Relaxed structures: Pm-3m HoMg(110) on R-3m Cs2O(0001)

4 cells of HoMg(110) on 5 of Cs2O(0001), with [001] along [10-10]; the film is strained by −2.4% and −4.4% in the plane and +1.9% along its normal. The learned potential PET-MAD placed the film on the substrate, for up to three pairs of terminations. DFT then relaxed up to 6 Å on each side of the interface, with the rest of the substrate held and the rest of the film rigid, and the same atoms of each slab alone.

The interface (30 Cs, 20 Ho, 20 Mg and 15 O atoms), relaxed in r2SCAN+rVV10:
85
Lattice="0 7.1961 0 -10.3866 -3.598 0 0 0 44.8" pbc="T T F"
Cs -10.381 -3.596 7.061
Cs -8.304 0.002 7.061
Cs -4.149 0.002 7.061
Cs -6.226 3.6 7.061
Cs -2.072 3.6 7.061
O -6.233 -1.184 8.612
O -8.311 2.414 8.612
O -4.156 2.414 8.612
O -0.001 2.414 8.612
O -2.079 6.012 8.612
Cs -8.302 -2.397 10.079
Cs -10.379 1.201 10.079
Cs -6.225 1.201 10.079
Cs -2.07 1.201 10.079
Cs -4.147 4.799 10.079
Cs -6.232 -1.199 13.393
Cs -8.309 2.399 13.393
Cs -4.155 2.399 13.393
Cs 0 2.399 13.393
Cs -2.077 5.997 13.393
O -8.309 -2.399 14.91
O -6.232 1.199 14.91
O -2.077 1.199 14.91
O -4.155 4.797 14.91
O 0 4.797 14.91
Cs -8.309 0 16.427
Cs -4.155 0 16.427
Cs 0 0 16.427
Cs -6.232 3.598 16.427
Cs -2.077 3.598 16.427
Cs -8.3 -2.386 19.701
Cs -10.381 1.207 19.698
Cs -6.236 1.207 19.714
Cs -2.071 1.204 19.705
Cs -4.157 4.809 19.687
O -8.307 -0.002 21.143
O -4.154 -0.011 21.136
O -10.383 3.597 21.13
O -6.229 3.616 21.129
O -2.075 3.616 21.114
Cs -10.382 -1.186 22.73
Cs -8.315 2.418 22.735
Cs -4.149 2.424 22.712
Cs -2.081 5.996 22.747
Cs -6.224 -1.195 22.758
Mg -9.338 -3.017 26.543
Mg -9.338 0.583 26.544
Mg -4.144 0.571 26.536
Mg -4.144 4.191 26.534
Ho -6.743 -1.218 26.979
Ho -6.738 2.381 26.971
Ho -1.55 2.381 26.97
Ho -1.546 5.978 26.979
Ho -9.338 -1.219 29.344
Ho -4.144 -1.22 29.347
Ho -9.337 2.38 29.345
Ho -4.144 2.38 29.337
Mg -6.741 0.582 29.577
Mg -1.547 0.582 29.577
Mg -6.741 4.177 29.577
Mg -1.547 4.177 29.577
Mg -9.337 -3.018 32.157
Ho -6.741 -1.219 32.157
Mg -9.338 0.58 32.157
Mg -4.144 0.58 32.157
Ho -6.741 2.379 32.157
Ho -1.547 2.379 32.157
Mg -4.144 4.178 32.157
Ho -1.547 5.977 32.157
Mg -6.734 0.58 34.823
Mg -1.541 0.58 34.823
Mg -6.734 4.179 34.823
Mg -1.541 4.179 34.823
Ho -9.335 -1.22 34.952
Ho -4.142 -1.22 34.952
Ho -9.335 2.378 34.952
Ho -4.142 2.378 34.952
Ho -6.739 -1.216 37.498
Ho -6.739 2.382 37.498
Ho -1.546 2.382 37.498
Ho -1.546 5.98 37.498
Mg -9.337 -3.014 37.71
Mg -9.337 0.584 37.71
Mg -4.144 0.584 37.71
Mg -4.144 4.182 37.71

The strained slab of Pm-3m HoMg(110) alone (20 Ho and 20 Mg atoms), relaxed in r2SCAN+rVV10:
40
Lattice="0 7.1961 0 -10.3866 -3.598 0 0 0 25.6" pbc="T T F"
Mg -9.343 -3.028 7.164
Mg -9.343 0.57 7.164
Mg -4.15 0.57 7.164
Mg -4.15 4.168 7.164
Ho -6.746 -1.229 7.645
Ho -6.746 2.369 7.646
Ho -1.553 2.369 7.645
Ho -1.553 5.967 7.645
Ho -9.343 -1.229 9.969
Ho -4.15 -1.229 9.969
Ho -9.343 2.369 9.969
Ho -4.15 2.369 9.969
Mg -6.746 0.569 10.235
Mg -1.553 0.57 10.234
Mg -6.746 4.168 10.235
Mg -1.553 4.168 10.234
Mg -9.345 -3.028 12.805
Ho -6.748 -1.229 12.805
Mg -9.345 0.57 12.805
Mg -4.152 0.57 12.805
Ho -6.748 2.369 12.805
Ho -1.555 2.369 12.805
Mg -4.152 4.168 12.805
Ho -1.555 5.967 12.805
Mg -6.742 0.57 15.472
Mg -1.548 0.57 15.472
Mg -6.742 4.168 15.472
Mg -1.548 4.168 15.472
Ho -9.342 -1.231 15.6
Ho -4.149 -1.231 15.6
Ho -9.342 2.367 15.6
Ho -4.149 2.367 15.6
Ho -6.747 -1.226 18.147
Ho -6.747 2.372 18.147
Ho -1.553 2.372 18.147
Ho -1.553 5.97 18.147
Mg -9.345 -3.025 18.358
Mg -9.345 0.573 18.358
Mg -4.151 0.573 18.358
Mg -4.151 4.171 18.358
